Relaxed structures: I-42d AgInSe2(101) on Pmc21 AlGaN2(100) [wurtzite (11-20)]

2 cells of AgInSe2(101) on 3 of AlGaN2(100), with [1-1-1] along [01-1]; the film is strained by +4.6% and −2.5% in the plane and −0.8% along its normal. The learned potential PET-MAD placed the film on the substrate, for up to three pairs of terminations. DFT then relaxed up to 6 Å on each side of the interface, with the rest of the substrate held and the rest of the film rigid, and the same atoms of each slab alone.

The interface (20 Ag, 36 Al, 36 Ga, 20 In, 72 N and 40 Se atoms), relaxed in r2SCAN+rVV10:
224
Lattice="5.0877 5.4351 0 -10.1755 5.4351 0 0 0 57.6" pbc="T T F"
N 0.616 0.947 6.724
N -7.017 4.485 6.724
N -1.93 4.485 6.724
N 3.158 4.485 6.724
N -4.472 6.382 6.724
N 0.616 6.382 6.724
Ga -5.208 4.695 6.904
Ga -0.12 4.695 6.904
Ga -7.752 6.171 6.904
Ga -2.664 6.171 6.904
Ga 2.424 6.171 6.904
Ga -5.208 10.13 6.904
Al 0.004 1.836 8.232
Al -2.543 3.597 8.231
Al 2.545 3.597 8.231
Al -5.084 7.271 8.232
Al 0.004 7.271 8.232
Al -2.543 9.032 8.231
N -1.884 1.845 8.257
N -4.431 3.588 8.258
N 0.656 3.588 8.258
N -6.972 7.28 8.257
N -1.884 7.28 8.257
N -4.432 9.024 8.258
N 0.579 0.953 9.834
N -7.054 4.481 9.833
N -1.966 4.481 9.833
N 3.122 4.481 9.833
N -4.509 6.388 9.834
N 0.579 6.388 9.834
Ga -5.092 4.528 9.857
Ga -0.004 4.528 9.857
Ga -7.635 6.341 9.857
Ga -2.547 6.341 9.857
Ga 2.541 6.341 9.857
Ga -5.092 9.963 9.857
N -1.894 1.85 11.407
Al -0.002 1.818 11.408
N -4.438 3.585 11.407
Al -2.546 3.617 11.408
N 0.649 3.585 11.407
Al 2.541 3.617 11.408
N -6.981 7.285 11.407
Al -5.09 7.253 11.408
N -1.894 7.285 11.407
Al -0.002 7.253 11.408
N -4.438 9.02 11.407
Al -2.546 9.052 11.408
N 0.58 0.944 12.976
N -7.051 4.491 12.976
Ga -5.09 4.52 12.976
N -1.963 4.491 12.976
Ga -0.002 4.52 12.976
N 3.124 4.491 12.976
Ga -7.634 6.35 12.976
N -4.507 6.379 12.976
Ga -2.546 6.35 12.976
N 0.58 6.379 12.976
Ga 2.542 6.35 12.976
Ga -5.09 9.955 12.976
Al 0 1.816 14.547
N -1.889 1.854 14.547
N -4.433 3.581 14.547
Al -2.544 3.619 14.547
N 0.655 3.581 14.547
Al 2.544 3.619 14.547
N -6.977 7.289 14.547
Al -5.088 7.251 14.547
N -1.889 7.289 14.547
Al 0 7.251 14.547
N -4.433 9.017 14.547
Al -2.544 9.054 14.547
N 0.58 0.944 16.118
N -7.051 4.491 16.118
Ga -5.09 4.52 16.118
N -1.963 4.491 16.118
Ga -0.002 4.52 16.118
N 3.124 4.491 16.118
Ga -7.634 6.35 16.118
N -4.507 6.379 16.118
Ga -2.546 6.35 16.118
N 0.58 6.379 16.118
Ga 2.542 6.35 16.118
Ga -5.09 9.955 16.118
Al 0 1.816 17.688
N -1.889 1.854 17.688
N -4.433 3.581 17.688
Al -2.544 3.619 17.688
N 0.655 3.581 17.688
Al 2.544 3.619 17.688
N -6.977 7.289 17.688
Al -5.088 7.251 17.688
N -1.889 7.289 17.688
Al 0 7.251 17.688
N -4.433 9.017 17.688
Al -2.544 9.054 17.688
N 0.582 0.94 19.249
N 3.131 4.504 19.234
N -7.05 4.483 19.275
Ga -5.091 4.51 19.266
N -1.971 4.494 19.265
Ga -0.013 4.521 19.252
Ga -7.635 6.341 19.26
N -4.508 6.366 19.252
Ga -2.551 6.353 19.267
N 0.576 6.376 19.26
Ga 2.535 6.356 19.263
Ga -5.085 9.955 19.25
Al -0.009 1.817 20.811
N -1.904 1.853 20.845
N -4.451 3.571 20.841
Al -2.562 3.614 20.831
N 0.642 3.585 20.807
Al 2.532 3.616 20.764
Al -5.09 7.242 20.815
Al -0.011 7.237 20.835
N -6.989 7.277 20.843
N -4.439 9.01 20.796
N -1.905 7.264 20.868
Al -2.553 9.039 20.85
N 3.134 4.527 22.314
N 0.567 0.924 22.361
Ga -5.094 4.496 22.442
N -1.976 4.467 22.424
Ga -0.027 4.497 22.42
Ga -7.674 6.31 22.413
N -4.528 6.333 22.385
N 0.581 6.342 22.401
Ga 2.537 6.351 22.435
Ga -5.078 9.943 22.401
N -7.043 4.48 22.458
Ga -2.575 6.318 22.454
Al 2.374 3.533 23.617
Al -5.171 7.347 23.823
N -4.428 8.966 23.844
Al -0.015 1.832 23.906
N -4.387 3.505 23.934
Al -2.522 3.498 23.929
N 0.633 3.545 23.92
Al -0.015 7.231 23.913
N -7.029 7.365 23.93
Al -2.643 8.959 23.936
N -1.874 1.762 24.047
N -1.875 7.24 24.009
Se -9.632 5.939 25.904
In -4.678 3.899 26.061
Se -4.923 6.516 26.052
In -7.496 7.32 26.089
In -2.299 6.774 26.151
In -1.93 1.126 26.347
Se -2.04 4.176 26.308
Se 0.528 6.61 26.323
Se -7.231 3.918 26.479
Se 2.766 3.967 27.552
Ag 0.367 3.991 28.529
Se -3.842 6.813 28.926
Se -1.265 1.988 28.965
Ag -3.356 9.246 29.151
Ag -6.096 8.12 29.559
Ag -3.502 2.331 30.08
Se -7.75 5.853 30.41
Se -0.119 5.853 30.41
In -0.071 0.915 31.057
In -2.615 6.351 31.057
Se -3.966 4.221 31.733
Se 3.666 4.221 31.733
In -6.459 4.737 32.378
In 1.172 4.737 32.378
Se -0.122 2.572 33.063
Se -2.666 8.007 33.063
Ag -2.636 3.066 33.716
Ag -5.18 8.501 33.716
Se -6.528 6.332 34.435
Se 1.104 6.332 34.435
Ag 1.13 1.384 35.073
Ag -1.414 6.819 35.073
Se -2.828 4.695 35.805
Se -5.372 10.13 35.805
In -5.325 5.193 36.452
In 2.307 5.193 36.452
Se 0.957 3.063 37.127
Se -1.587 8.498 37.127
In -1.537 3.579 37.773
In -4.081 9.014 37.773
Se -5.375 6.849 38.457
Se 2.256 6.849 38.457
Ag -7.89 7.343 39.11
Ag -0.258 7.343 39.11
Se -9.237 5.174 39.83
Se -1.606 5.175 39.83
Ag -4.124 5.661 40.468
Ag 3.508 5.661 40.468
Se -5.538 3.537 41.199
Se 2.094 3.537 41.199
In -0.403 4.035 41.846
In -2.946 9.47 41.846
Se -1.753 1.906 42.522
Se -4.297 7.341 42.522
In -4.247 2.422 43.167
In -6.79 7.857 43.167
Se -8.085 5.691 43.851
Se -0.453 5.691 43.851
Ag -0.424 0.751 44.505
Ag -2.968 6.186 44.505
Se -4.315 4.017 45.224
Se 3.317 4.017 45.224
Ag -6.833 4.503 45.862
Ag 0.799 4.503 45.862
Se -0.563 2.372 46.595
Se -3.107 7.807 46.595
In -3.03 2.952 47.228
In -5.574 8.387 47.228
Se -6.98 6.27 47.841
Se 0.652 6.27 47.841
In 0.722 1.37 48.662
In -1.822 6.805 48.662
Se -3.255 4.631 49.22
Se -5.799 10.066 49.22
Ag -6.06 4.553 49.495
Ag 1.572 4.553 49.495
Ag -1.202 3.606 50.201
Ag -3.746 9.041 50.201
Se 0.922 2.55 50.927
Se -1.622 7.985 50.927

The strained slab of I-42d AgInSe2(101) alone (20 Ag, 20 In and 40 Se atoms), relaxed in r2SCAN+rVV10:
80
Lattice="5.0877 5.4351 0 -10.1755 5.4351 0 0 0 40.32" pbc="T T F"
Se -5.808 6.872 7.287
Se 1.823 6.874 7.288
Se -2.021 5.104 8.164
Se -4.565 10.539 8.164
In -7.956 6.972 8.584
In -0.325 6.973 8.584
In -4.383 5.72 9.074
In 3.248 5.719 9.073
Se -5.81 3.655 9.965
Se 1.821 3.654 9.965
Ag -0.787 4.265 10.308
Ag -3.331 9.701 10.307
Se -1.793 1.912 11.132
Se -4.337 7.348 11.132
Ag -4.27 2.447 11.773
Ag -6.814 7.882 11.773
Se -8.266 5.752 12.514
Se -0.635 5.752 12.514
In -0.587 0.815 13.161
In -3.131 6.25 13.161
Se -4.482 4.12 13.837
Se 3.15 4.12 13.837
In -6.975 4.636 14.482
In 0.656 4.636 14.482
Se -0.638 2.471 15.166
Se -3.182 7.906 15.166
Ag -3.152 2.966 15.819
Ag -5.696 8.401 15.819
Se -7.044 6.231 16.539
Se 0.588 6.231 16.539
Ag 0.614 1.283 17.177
Ag -1.93 6.718 17.177
Se -3.344 4.594 17.909
Se 4.287 4.594 17.909
In -5.841 5.092 18.555
In 1.791 5.092 18.555
Se 0.441 2.963 19.231
Se -2.103 8.398 19.231
In -2.053 3.479 19.876
In -4.597 8.914 19.876
Se -5.891 6.748 20.561
Se 1.74 6.748 20.561
Ag -8.406 7.243 21.214
Ag -0.774 7.243 21.214
Se -2.122 5.074 21.933
Se -4.665 10.509 21.933
Ag -4.64 5.561 22.571
Ag 2.992 5.561 22.571
Se -6.054 3.437 23.303
Se 1.578 3.437 23.303
In -0.919 3.934 23.95
In -3.462 9.369 23.95
Se -2.269 1.805 24.625
Se -4.813 7.24 24.625
In -7.306 7.756 25.271
In 0.325 7.756 25.271
Se -8.601 5.59 25.955
Se -0.969 5.59 25.955
Ag -0.94 0.65 26.608
Ag -3.484 6.085 26.608
Se -4.831 3.916 27.328
Se 2.801 3.916 27.328
Ag -7.349 4.403 27.966
Ag 0.283 4.403 27.966
Se -1.079 2.271 28.698
Se -3.623 7.707 28.698
In -3.546 2.851 29.331
In -6.09 8.286 29.331
Se -7.496 6.169 29.945
Se 0.136 6.169 29.945
In 0.206 1.269 30.765
In -2.338 6.704 30.765
Se -3.771 4.53 31.323
Se 3.861 4.53 31.323
Ag -6.576 4.452 31.599
Ag 1.056 4.453 31.599
Ag -1.718 3.505 32.305
Ag -4.262 8.94 32.305
Se 0.406 2.449 33.031
Se -2.138 7.884 33.031

The interface (20 Ag, 36 Al, 36 Ga, 20 In, 72 N and 40 Se atoms), relaxed in r2SCAN+rVV10:
224
Lattice="5.0877 5.4351 0 -10.1755 5.4351 0 0 0 57.6" pbc="T T F"
N -1.853 1.844 6.591
N -4.398 3.591 6.591
N 0.689 3.591 6.591
N -6.941 7.279 6.591
N -1.854 7.279 6.591
N -4.398 9.027 6.591
Al -0.094 1.993 6.803
Al -2.639 3.441 6.806
Al 2.449 3.441 6.806
Al -5.182 7.428 6.803
Al -0.094 7.428 6.803
Al -2.639 8.876 6.806
Ga -5.078 4.534 8.109
Ga 0.01 4.534 8.109
Ga -7.622 6.335 8.107
Ga -2.534 6.335 8.107
Ga 2.554 6.335 8.107
Ga -5.078 9.969 8.109
N 0.597 0.937 8.159
N -7.035 4.497 8.161
N -1.947 4.497 8.161
N 3.14 4.497 8.161
N -4.49 6.372 8.159
N 0.597 6.372 8.159
N -1.893 1.841 9.725
Al 0.003 1.819 9.75
N -4.438 3.593 9.725
N 0.65 3.593 9.725
N -6.981 7.277 9.725
Al -5.085 7.254 9.75
N -1.893 7.277 9.725
Al 0.003 7.254 9.75
N -4.438 9.028 9.725
Al -2.542 3.615 9.751
Al 2.546 3.615 9.751
Al -2.542 9.05 9.751
N 0.588 0.94 11.303
N -7.043 4.494 11.303
Ga -5.084 4.521 11.299
N -1.956 4.494 11.303
Ga 0.004 4.521 11.299
N 3.132 4.494 11.303
Ga -7.629 6.348 11.299
Ga -2.541 6.348 11.299
Ga 2.547 6.348 11.299
N -4.5 6.375 11.303
N 0.588 6.375 11.303
Ga -5.084 9.956 11.299
Al 0 1.816 12.868
N -1.889 1.854 12.868
N -4.433 3.581 12.868
Al -2.544 3.619 12.868
N 0.655 3.581 12.868
Al 2.544 3.619 12.868
N -6.977 7.289 12.868
Al -5.088 7.251 12.868
N -1.889 7.289 12.868
Al 0 7.251 12.868
N -4.433 9.017 12.868
Al -2.544 9.054 12.868
N 0.58 0.944 14.439
N -7.051 4.491 14.439
Ga -5.09 4.52 14.439
N -1.963 4.491 14.439
Ga -0.002 4.52 14.439
N 3.124 4.491 14.439
Ga -7.634 6.35 14.439
N -4.507 6.379 14.439
Ga -2.546 6.35 14.439
N 0.58 6.379 14.439
Ga 2.542 6.35 14.439
Ga -5.09 9.955 14.439
Al 0 1.816 16.009
N -1.889 1.854 16.009
N -4.433 3.581 16.009
Al -2.544 3.619 16.009
N 0.655 3.581 16.009
Al 2.544 3.619 16.009
N -6.977 7.289 16.009
Al -5.088 7.251 16.009
N -1.889 7.289 16.009
Al 0 7.251 16.009
N -4.433 9.017 16.009
Al -2.544 9.054 16.009
N 0.58 0.944 17.58
N -7.051 4.491 17.58
Ga -5.09 4.52 17.58
N -1.963 4.491 17.58
Ga -0.002 4.52 17.58
N 3.124 4.491 17.58
Ga -7.634 6.35 17.58
N -4.507 6.379 17.58
Ga -2.546 6.35 17.58
N 0.58 6.379 17.58
Ga 2.542 6.35 17.58
Ga -5.09 9.955 17.58
Al 2.535 3.627 19.145
N -6.977 7.296 19.14
Al -5.084 7.254 19.144
N -1.889 7.283 19.139
N -4.435 9.022 19.142
Al -2.542 9.049 19.142
N -1.894 1.847 19.155
Al -0.007 1.822 19.16
N -4.437 3.586 19.167
Al -2.544 3.616 19.156
N 0.645 3.59 19.162
Al 0.002 7.251 19.159
N 0.578 0.96 20.747
N -7.042 4.505 20.686
Ga -5.091 4.523 20.744
N -1.967 4.48 20.722
Ga -0.012 4.526 20.737
N 3.115 4.497 20.695
Ga -7.639 6.35 20.679
Ga -2.533 6.337 20.708
N -4.498 6.372 20.713
N 0.582 6.392 20.742
Ga 2.541 6.354 20.738
Ga -5.107 9.975 20.696
Al -5.074 7.301 22.23
N -1.884 7.297 22.242
N -4.4 9.03 22.225
Al -0.034 1.817 22.344
N -1.904 1.863 22.317
Al -2.543 3.625 22.347
N 0.66 3.565 22.335
Al 2.548 3.656 22.313
N -6.957 7.326 22.261
Al -0.001 7.286 22.328
Al -2.515 9.048 22.271
N -4.436 3.639 22.381
Ga -7.681 6.191 23.578
Ga -0.093 4.633 23.747
N 3.187 4.56 23.75
N -6.998 4.528 23.76
N -1.94 4.499 23.833
Ga -2.481 6.314 23.832
Ga 2.465 6.287 23.831
N -4.458 6.495 23.843
Ga -5.151 9.892 23.772
N 0.646 0.861 23.878
Ga -5.144 4.634 23.914
N 0.559 6.39 23.873
Se -4.536 7.827 25.291
In -0.983 7.208 25.653
In 0.35 1.435 25.947
Se -2.175 1.502 26.111
Se 1.286 3.765 26.418
Se -5.115 4.119 26.381
In -6.429 8.658 26.988
In -2.728 3.704 27.333
Se -4.441 10.365 27.633
Se -1.597 5.885 27.979
Ag -6.95 4.71 28.279
Ag 0.839 5.194 28.731
Se -5.998 7.087 29.057
Se -2.962 1.936 29.321
Ag -0.43 0.95 29.619
Ag -3.485 6.636 29.77
Se 0.621 3.295 30.516
Se -1.923 8.73 30.516
In -4.514 2.797 31.162
In -7.058 8.232 31.162
Se -3.164 4.926 31.838
Se 4.468 4.926 31.838
In -0.67 4.41 32.483
In -3.214 9.845 32.483
Se -7.007 6.576 33.168
Se 0.624 6.576 33.168
Ag -4.493 6.081 33.821
Ag 3.139 6.081 33.821
Se -0.602 2.815 34.541
Se -3.146 8.25 34.541
Ag 1.916 2.328 35.178
Ag -0.627 7.763 35.178
Se -4.301 4.452 35.91
Se 3.331 4.452 35.91
In -1.805 3.955 36.557
In -4.348 9.39 36.557
Se -8.086 6.084 37.233
Se -0.454 6.084 37.233
In -5.592 5.568 37.878
In 2.039 5.568 37.878
Se -1.754 2.299 38.562
Se -4.298 7.734 38.562
Ag 0.761 1.804 39.216
Ag -1.783 7.239 39.216
Se -5.524 3.973 39.935
Se 2.108 3.973 39.935
Ag -3.006 3.486 40.573
Ag -5.55 8.921 40.573
Se -9.223 5.61 41.304
Se -1.592 5.61 41.304
In -6.727 5.112 41.951
In 0.905 5.112 41.951
Se -2.833 1.807 42.627
Se -5.377 7.242 42.627
In -0.339 1.291 43.272
In -2.883 6.726 43.272
Se 0.955 3.456 43.957
Se -1.589 8.891 43.957
Ag -4.162 2.962 44.61
Ag -6.706 8.397 44.61
Se -2.814 5.131 45.329
Se -5.358 10.566 45.329
Ag -7.928 4.644 45.967
Ag -0.296 4.644 45.967
Se -6.567 6.775 46.7
Se 1.065 6.775 46.7
In -4.099 6.195 47.333
In 3.532 6.195 47.333
Se -0.15 2.878 47.946
Se -2.694 8.313 47.946
In -7.851 7.777 48.767
In -0.22 7.777 48.767
Se -3.874 4.516 49.325
Se 3.757 4.516 49.325
Ag -1.07 4.594 49.6
Ag -3.614 10.029 49.6
Ag -5.927 5.542 50.306
Ag 1.704 5.542 50.306
Se -8.051 6.597 51.032
Se -0.419 6.597 51.032

The interface (20 Ag, 36 Al, 36 Ga, 20 In, 72 N and 40 Se atoms), relaxed in r2SCAN+rVV10:
224
Lattice="5.0877 5.4351 0 -10.1755 5.4351 0 0 0 57.6" pbc="T T F"
N 0.616 0.947 6.558
N -7.017 4.485 6.558
N -1.93 4.485 6.558
N 3.158 4.485 6.558
N -4.472 6.382 6.558
N 0.616 6.382 6.558
Ga -5.208 4.695 6.737
Ga -0.12 4.695 6.737
Ga -7.752 6.171 6.737
Ga -2.664 6.171 6.737
Ga 2.424 6.171 6.737
Ga -5.208 10.13 6.737
N -1.884 1.845 8.09
Al 0.004 1.836 8.065
N -4.431 3.588 8.091
Al -2.543 3.597 8.064
N 0.656 3.588 8.091
Al 2.545 3.597 8.064
N -6.972 7.28 8.09
Al -5.084 7.271 8.065
N -1.884 7.28 8.09
Al 0.004 7.271 8.065
N -4.432 9.024 8.091
Al -2.543 9.032 8.064
N 0.579 0.953 9.667
N -7.054 4.481 9.666
Ga -5.092 4.528 9.691
N -1.966 4.481 9.666
Ga -0.004 4.528 9.691
N 3.122 4.481 9.666
Ga -7.635 6.341 9.691
Ga -2.547 6.341 9.691
Ga 2.541 6.341 9.691
N -4.509 6.388 9.667
N 0.579 6.388 9.667
Ga -5.092 9.963 9.691
N -1.894 1.85 11.24
Al -0.002 1.818 11.242
N -4.438 3.585 11.241
Al -2.546 3.617 11.242
N 0.649 3.585 11.241
Al 2.541 3.617 11.242
N -6.981 7.285 11.24
Al -5.09 7.253 11.242
N -1.894 7.285 11.24
Al -0.002 7.253 11.242
N -4.438 9.02 11.241
Al -2.546 9.052 11.242
N 0.58 0.944 12.81
N -7.051 4.491 12.81
Ga -5.09 4.52 12.81
N -1.963 4.491 12.81
Ga -0.002 4.52 12.81
N 3.124 4.491 12.81
Ga -7.634 6.35 12.81
N -4.507 6.379 12.81
Ga -2.546 6.35 12.81
N 0.58 6.379 12.81
Ga 2.542 6.35 12.81
Ga -5.09 9.955 12.81
Al 0 1.816 14.38
N -1.889 1.854 14.38
N -4.433 3.581 14.38
Al -2.544 3.619 14.38
N 0.655 3.581 14.38
Al 2.544 3.619 14.38
N -6.977 7.289 14.38
Al -5.088 7.251 14.38
N -1.889 7.289 14.38
Al 0 7.251 14.38
N -4.433 9.017 14.38
Al -2.544 9.054 14.38
N 0.58 0.944 15.951
N -7.051 4.491 15.951
Ga -5.09 4.52 15.951
N -1.963 4.491 15.951
Ga -0.002 4.52 15.951
N 3.124 4.491 15.951
Ga -7.634 6.35 15.951
N -4.507 6.379 15.951
Ga -2.546 6.35 15.951
N 0.58 6.379 15.951
Ga 2.542 6.35 15.951
Ga -5.09 9.955 15.951
Al 0 1.816 17.522
N -1.889 1.854 17.522
N -4.433 3.581 17.522
Al -2.544 3.619 17.522
N 0.655 3.581 17.522
Al 2.544 3.619 17.522
N -6.977 7.289 17.522
Al -5.088 7.251 17.522
N -1.889 7.289 17.522
Al 0 7.251 17.522
N -4.433 9.017 17.522
Al -2.544 9.054 17.522
N 0.584 0.948 19.099
N -7.041 4.501 19.083
Ga -5.081 4.512 19.098
N -1.963 4.487 19.102
Ga -0.004 4.515 19.101
N 3.129 4.501 19.084
Ga -2.538 6.342 19.09
Ga -7.636 6.355 19.087
N -4.498 6.368 19.078
N 0.584 6.37 19.085
Ga 2.543 6.357 19.094
Ga -5.09 9.963 19.088
Al 2.542 3.635 20.643
Al 0.003 7.238 20.648
Al -5.082 7.254 20.621
Al -2.54 9.048 20.63
N -1.895 1.844 20.657
Al -0.01 1.828 20.672
N -4.433 3.573 20.679
Al -2.536 3.612 20.687
N 0.65 3.596 20.686
N -6.976 7.297 20.651
N -1.888 7.283 20.652
N -4.434 9.028 20.659
N -7.03 4.524 22.199
N 3.149 4.521 22.225
Ga -7.655 6.347 22.221
N -4.468 6.333 22.18
N 0.596 6.354 22.23
Ga -5.079 10 22.248
N 0.583 0.968 22.259
Ga -5.079 4.511 22.26
N -1.97 4.494 22.273
Ga -0.016 4.508 22.3
Ga -2.508 6.333 22.265
Ga 2.559 6.394 22.299
Al -5.119 7.365 23.529
Al 2.491 3.487 23.597
Al -0.062 7.348 23.634
Al -2.572 8.918 23.586
N -6.897 7.296 23.72
N -4.357 8.972 23.704
N -1.906 1.926 23.772
Al -0.103 1.871 23.813
N 0.715 3.558 23.822
N -1.842 7.307 23.765
N -4.461 3.602 23.863
Al -2.59 3.602 23.853
Ag 0.895 4.872 25.65
Ag -7.126 6.147 25.663
Ag -5.444 3.817 25.812
Se -9.658 5.974 25.774
Se -1.747 4.68 25.942
Ag -4.97 8.891 25.934
Se 1.853 6.984 26.898
Se -5.409 6.922 27.403
In -2.801 6.334 27.542
In -0.755 1.519 27.758
Se -1.707 8.719 27.985
Se 0.859 3.542 28.227
In -4.375 2.698 28.916
In -6.953 8.344 29.077
Se 4.594 5.06 29.598
Se -3.084 4.854 29.692
Ag -8.224 4.412 30.269
Ag -0.592 4.412 30.269
Se -6.876 6.581 30.988
Se 0.755 6.581 30.988
Ag -4.358 6.094 31.626
Ag 3.273 6.094 31.626
Se -0.4 2.783 32.357
Se -2.944 8.218 32.357
In 2.096 2.286 33.004
In -0.448 7.721 33.004
Se -4.185 4.415 33.68
Se 3.447 4.415 33.68
In -1.692 3.899 34.325
In -4.235 9.334 34.325
Se -8.029 6.065 35.01
Se -0.397 6.065 35.01
Ag -5.514 5.57 35.663
Ag 2.117 5.57 35.663
Se -1.623 2.304 36.382
Se -4.167 7.739 36.382
Ag 0.895 1.817 37.02
Ag -1.649 7.252 37.02
Se -5.322 3.941 37.752
Se 2.309 3.941 37.752
In -2.826 3.443 38.398
In -5.37 8.878 38.398
Se -9.107 5.573 39.074
Se -1.476 5.573 39.074
In -6.614 5.057 39.719
In 1.018 5.057 39.719
Se -2.776 1.787 40.404
Se -5.319 7.222 40.404
Ag -0.261 1.293 41.057
Ag -2.805 6.728 41.057
Se 1.086 3.462 41.777
Se -1.458 8.897 41.777
Ag -4.027 2.975 42.415
Ag -6.571 8.41 42.415
Se -2.613 5.099 43.146
Se -5.157 10.534 43.146
In -7.748 4.601 43.793
In -0.117 4.601 43.793
Se -6.398 6.731 44.469
Se 1.234 6.731 44.469
In -1.36 0.779 45.114
In -3.904 6.215 45.114
Se -0.066 2.945 45.798
Se -2.61 8.38 45.798
Ag -7.735 7.875 46.482
Ag -0.103 7.875 46.482
Se -3.885 4.632 47.17
Se 3.747 4.632 47.17
Ag -1.472 3.824 47.883
Ag -4.016 9.259 47.883
Se -7.618 6.029 48.388
Se 0.014 6.03 48.388
In -5.092 5.739 49.236
In 2.54 5.739 49.236
In 1.196 2.279 49.745
In -1.348 7.714 49.745
Se -1.333 2.427 50.115
Se -3.877 7.862 50.115
Se -5.086 3.939 51.058
Se 2.545 3.939 51.058

The strained slab of I-42d AgInSe2(101) alone (20 Ag, 20 In and 40 Se atoms), relaxed in r2SCAN+rVV10:
80
Lattice="5.0877 5.4351 0 -10.1755 5.4351 0 0 0 40.32" pbc="T T F"
Se -9.526 5.917 7.284
Se -1.894 5.917 7.284
Ag -2.497 3.619 7.948
Ag -5.041 9.054 7.948
Ag -7.62 4.971 8.687
Ag 0.011 4.971 8.687
Se -5.606 6.881 9
Se 2.026 6.881 9
In -0.466 1.078 9.511
In -3.01 6.513 9.511
Se 0.831 3.216 10.352
Se -1.712 8.65 10.352
In -4.277 2.739 10.933
In -6.821 8.174 10.933
Se -3.055 4.935 11.603
Se 4.576 4.935 11.603
Ag -8.213 4.398 12.256
Ag -0.581 4.398 12.256
Se -6.866 6.567 12.975
Se 0.766 6.567 12.975
Ag -4.348 6.08 13.613
Ag 3.284 6.081 13.613
Se -0.39 2.769 14.345
Se -2.933 8.204 14.345
In 2.107 2.272 14.992
In -0.437 7.707 14.992
Se -4.174 4.401 15.667
Se 3.457 4.401 15.667
In -1.681 3.885 16.313
In -4.225 9.32 16.313
Se -8.018 6.051 16.997
Se -0.386 6.051 16.997
Ag -5.504 5.556 17.651
Ag 2.128 5.556 17.651
Se -1.612 2.29 18.37
Se -4.156 7.725 18.37
Ag 0.906 1.803 19.008
Ag -1.638 7.238 19.008
Se -5.312 3.927 19.739
Se 2.32 3.927 19.739
In -2.815 3.429 20.386
In -5.359 8.864 20.386
Se -9.097 5.559 21.062
Se -1.465 5.559 21.062
In -6.603 5.043 21.707
In 1.029 5.043 21.707
Se -2.765 1.773 22.392
Se -5.309 7.208 22.392
Ag -0.25 1.279 23.045
Ag -2.794 6.714 23.045
Se 1.097 3.448 23.764
Se -1.447 8.883 23.764
Ag -4.016 2.961 24.402
Ag -6.56 8.396 24.402
Se -2.602 5.085 25.134
Se -5.146 10.52 25.134
In -7.737 4.587 25.78
In -0.106 4.587 25.78
Se -6.387 6.717 26.456
Se 1.244 6.717 26.456
In -1.35 0.766 27.102
In -3.893 6.201 27.102
Se -0.055 2.931 27.786
Se -2.599 8.366 27.786
Ag -7.724 7.861 28.47
Ag -0.092 7.862 28.47
Se -3.874 4.619 29.158
Se 3.758 4.619 29.158
Ag -1.462 3.81 29.871
Ag -4.006 9.245 29.871
Se -7.607 6.016 30.376
Se 0.025 6.016 30.376
In -5.081 5.725 31.224
In 2.551 5.725 31.224
In 1.207 2.265 31.733
In -1.337 7.7 31.733
Se -1.322 2.413 32.103
Se -3.866 7.848 32.103
Se -5.075 3.925 33.046
Se 2.556 3.925 33.046
